Relaxed surfaces of NbS (P63/mmc)

Miller indices refer to the conventional cell with roughly a = 3.3 Å, c = 6.5 Å. A slab's termination, or an adsorbate's site, needn't be the most stable one. Unless it was free, the lattice is the bulk crystal's, which may come from another functional.

A (11-20) slab (12 Nb and 12 S atoms), relaxed in r2SCAN:
24
Lattice="5.714 0 0 0 6.624 0 0 0 23.0274" pbc="T T F"
S 1.777 1.656 7.169
S 3.937 4.968 7.169
Nb 0 0 7.781
Nb 0 3.312 7.781
Nb 2.857 0 8.966
Nb 2.857 3.312 8.966
S 4.699 1.656 9.097
S 1.015 4.968 9.097
S 1.914 1.656 10.625
S 3.8 4.968 10.625
Nb 0 0 10.726
Nb 0 3.312 10.726
Nb 2.857 0 12.302
Nb 2.857 3.312 12.302
S 4.771 1.656 12.402
S 0.943 4.968 12.402
S 1.842 1.656 13.931
S 3.872 4.968 13.931
Nb 0 0 14.061
Nb 0 3.312 14.061
Nb 2.857 0 15.246
Nb 2.857 3.312 15.246
S 4.634 1.656 15.858
S 1.08 4.968 15.858
